Relaxed structures from a DFT study of Ge on Al's site next to interstitial N in AlN (P63mc)

They can include metastable forms, forms that only their symmetry keeps from distorting, and reference structures, such as a clean host or a free molecule. Many lattices were held, and may come from another functional. Learned potentials proposed many of the starting structures, and made any amorphous part.

A supercell with the defect (79 Al, 1 Ge and 81 N atoms), relaxed in r2SCAN:
161
Lattice="-12.4285 0 0 6.2142 -5.3817 9.9579 -1.5536 13.4542 0" pbc="T T T"
Al -12.415 1.805 0.026
Al -9.314 1.795 0.005
Al -6.21 1.796 0.005
Al -3.11 1.805 0.019
Al -7.769 4.482 0.001
Al -4.661 4.487 0.001
Al -1.554 4.488 0.002
Al -10.877 9.864 0.004
Al -7.767 9.865 0.002
Al -1.55 9.858 0.017
Al -12.41 12.564 0.031
Al -9.314 12.559 0.011
N -10.889 4.434 1.825
N -0.047 7.189 1.823
N -10.863 -0.898 1.921
N -7.766 -0.895 1.909
N -4.648 -0.895 1.873
N -1.551 -0.902 1.886
N -9.32 1.794 1.904
N -6.217 1.799 1.905
N -3.108 1.799 1.911
N 0.004 1.782 1.91
N -7.775 4.492 1.908
N -4.666 4.484 1.901
N -1.554 4.485 1.902
N -9.342 7.166 1.915
N -6.218 7.178 1.897
N -3.118 7.177 1.89
N -10.87 9.857 1.909
N -7.764 9.866 1.902
N -4.656 9.875 1.874
N -1.548 9.861 1.91
Al -10.939 6.24 2.33
Al -10.872 0.896 2.503
Al -7.768 0.901 2.492
Al -4.659 0.897 2.48
Al -1.555 0.888 2.485
Al -9.34 3.593 2.479
Al -6.219 3.592 2.494
Al -3.109 3.591 2.497
Al -0.007 3.573 2.505
Al -7.77 6.287 2.463
Al -4.66 6.279 2.482
Al -1.566 6.282 2.499
Al -0.001 8.949 2.484
Al -9.313 8.968 2.465
Al -6.2 8.977 2.472
Al -3.11 8.969 2.479
Al -10.868 11.653 2.499
Al -7.753 11.672 2.468
Al -4.655 11.662 2.475
Al -1.552 11.658 2.485
N 1.094 5.99 4.094
N -9.308 -1.816 4.397
N -6.195 -1.755 4.373
N -3.107 -1.792 4.381
N 0.008 -1.804 4.387
N -7.774 0.906 4.39
N -4.666 0.91 4.383
N -1.571 0.867 4.386
N 1.555 0.884 4.399
N -0.053 3.499 4.399
N -9.338 3.606 4.381
N -6.234 3.606 4.396
N -3.124 3.582 4.393
N -7.69 6.314 4.387
N -4.657 6.274 4.38
N -1.632 6.276 4.395
N 0.019 8.944 4.385
N -9.243 9.036 4.387
N -6.191 8.983 4.386
N -3.103 8.971 4.385
Al -7.765 -0.89 4.971
Al -4.644 -0.872 4.973
Al -1.55 -0.912 4.976
Al 1.561 -0.91 4.979
Al -0.023 1.748 4.991
Al -9.33 1.801 4.977
Al -6.22 1.803 4.973
Al -3.106 1.792 4.974
Al 1.497 4.419 4.996
Al -7.791 4.489 4.994
Al -4.664 4.486 4.981
Al -1.565 4.478 4.977
Al -6.131 7.202 4.995
Al -3.124 7.179 4.991
Al -0.054 7.155 5.004
Al 1.552 9.85 5
Al -7.692 9.945 4.985
Al -4.638 9.879 4.979
Al -1.541 9.855 4.974
Ge -9.042 7.346 5.147
N 1.862 6.491 5.248
N -3.095 -3.585 6.876
N 0.006 -3.582 6.875
N 3.125 -3.599 6.891
N -6.179 -3.55 6.876
N -7.766 -0.898 6.867
N -4.649 -0.884 6.874
N -1.55 -0.903 6.876
N 1.559 -0.903 6.879
N -6.218 1.799 6.875
N -3.108 1.792 6.879
N -0.015 1.765 6.891
N 3.106 1.793 6.872
N 1.522 4.406 6.903
N -7.777 4.507 6.885
N -4.664 4.488 6.881
N -1.566 4.478 6.885
N -6.173 7.185 6.887
N -3.119 7.18 6.89
N -0.082 7.191 6.916
N -9.132 7.29 7.031
Al 1.575 6.292 7.249
Al -6.204 -1.767 7.464
Al -3.098 -1.794 7.46
Al 0.003 -1.795 7.469
Al 3.109 -1.792 7.47
Al -7.777 0.896 7.453
Al -4.661 0.906 7.463
Al -1.562 0.885 7.473
Al 1.551 0.894 7.466
Al -6.219 3.594 7.459
Al -3.112 3.584 7.469
Al -0.023 3.563 7.481
Al 3.094 3.584 7.476
Al -4.641 6.277 7.488
Al -1.576 6.27 7.489
Al -6.195 8.981 7.482
Al -3.096 8.971 7.473
Al -0.005 8.964 7.482
Al -7.677 6.272 7.552
Al 3.15 9.06 7.55
N 4.645 0.89 9.343
N 1.577 6.29 9.277
N -4.655 -4.483 9.378
N -1.548 -4.484 9.374
N 1.559 -4.472 9.377
N 4.67 -4.455 9.416
N -6.224 -1.796 9.351
N -3.098 -1.8 9.353
N -0.001 -1.792 9.371
N 3.106 -1.79 9.369
N -4.667 0.896 9.366
N -1.561 0.894 9.378
N 1.55 0.896 9.366
N -6.214 3.599 9.351
N -3.111 3.584 9.375
N -0.009 3.584 9.379
N 3.117 3.587 9.37
N -7.737 6.274 9.418
N -4.653 6.278 9.385
N -1.559 6.272 9.386
Al -4.664 -0.919 9.916
Al -6.242 1.801 9.912
Al 1.557 4.509 9.911
Al 0.027 7.167 9.911
Al 3.105 7.174 9.934
Al -3.113 1.792 9.951
Al 0.001 1.795 9.954
Al 3.103 1.794 9.953
